Relaxed structures: Fm-3m SnF3(100) on Fm-3m Xe(100)

1 cell of SnF3(100) on 2 of Xe(100), with [01-1] along [001]; the film is strained by −0.3% and −0.3% in the plane and +0.3% along its normal. The learned potential PET-MAD placed the film on the substrate, for up to three pairs of terminations. DFT then relaxed up to 6 Å on each side of the interface, with the rest of the substrate held and the rest of the film rigid, and the same atoms of each slab alone.

The interface (30 F, 10 Sn and 12 Xe atoms), relaxed in r2SCAN+rVV10:
52
Lattice="4.3282 4.3282 0 -4.3282 4.3282 0 0 0 51.2" pbc="T T F"
Xe 2.141 2.17 6.759
Xe 2.141 6.498 6.759
Xe -0.011 4.323 9.918
Xe 4.317 4.323 9.918
Xe -2.164 2.164 13.037
Xe 2.164 2.164 13.037
Xe 0 0 16.098
Xe 0 4.328 16.098
Xe -2.146 2.165 19.275
Xe -2.142 6.496 19.281
Xe 0.021 4.317 22.428
Xe -4.271 4.348 22.487
F 2.132 6.419 24.023
F 0.125 2.355 25.695
F -1.912 4.372 25.738
Sn -1.849 6.718 25.703
Sn -1.879 2.365 25.88
F 2.474 4.721 26.284
F 0.486 6.698 26.327
F -1.52 2.68 27.793
F -2.129 6.483 27.847
F 0.193 1.885 29.869
F 1.906 4.103 29.882
F -1.919 4.498 29.879
Sn -2.167 6.465 29.878
Sn 2.161 6.466 29.878
F -0.2 6.715 29.888
F -2.174 6.463 31.864
F 2.168 6.466 32.246
F -0.2 2.387 34.241
F -2.422 4.103 34.234
F 2.409 4.498 34.232
F 0.193 6.213 34.222
Sn -2.167 6.465 34.231
Sn 2.161 6.465 34.231
F 2.155 6.463 36.217
F -2.16 6.466 36.599
F 0.193 1.885 38.575
F 1.906 4.103 38.588
F -1.919 4.498 38.585
Sn -2.167 6.465 38.584
Sn 2.161 6.466 38.584
F -0.2 6.715 38.594
F -2.161 6.472 40.613
F -1.463 2.695 40.673
F 0.492 6.711 42.034
F 2.488 4.719 42.133
Sn -1.883 2.359 42.583
F -1.912 4.362 42.745
Sn -1.794 6.736 42.747
F 0.104 2.345 42.847
F 1.967 6.353 44.401

The strained slab of Fm-3m SnF3(100) alone (30 F and 10 Sn atoms), relaxed in r2SCAN+rVV10:
40
Lattice="4.3282 4.3282 0 -4.3282 4.3282 0 0 0 33.6" pbc="T T F"
F 2.039 6.358 6.612
F 0.086 2.324 8.239
F -1.935 4.346 8.297
Sn -1.861 6.706 8.294
Sn -1.913 2.339 8.45
F 2.443 4.694 8.878
F 0.451 6.685 8.931
F -1.539 2.659 10.36
F -2.159 6.456 10.417
F 0.165 1.857 12.44
F -1.948 4.471 12.45
Sn -2.195 6.438 12.449
Sn 2.132 6.438 12.449
F 1.878 4.076 12.452
F -0.228 6.688 12.459
F -2.202 6.436 14.435
F 2.139 6.439 14.816
F -0.228 2.36 16.812
F -2.45 4.076 16.805
F 2.38 4.471 16.803
F 0.165 6.186 16.793
Sn -2.196 6.438 16.802
Sn 2.133 6.438 16.802
F 2.126 6.436 18.788
F -2.189 6.439 19.169
F 0.165 1.857 21.146
F 1.878 4.076 21.158
F -1.948 4.471 21.156
Sn -2.195 6.438 21.155
Sn 2.132 6.438 21.155
F -0.228 6.688 21.165
F -1.492 2.668 23.244
F -2.19 6.444 23.183
F 0.463 6.683 24.605
F 2.459 4.692 24.704
Sn -1.912 2.331 25.154
F -1.94 4.335 25.316
Sn -1.823 6.709 25.318
F 0.075 2.317 25.418
F 1.938 6.325 26.972
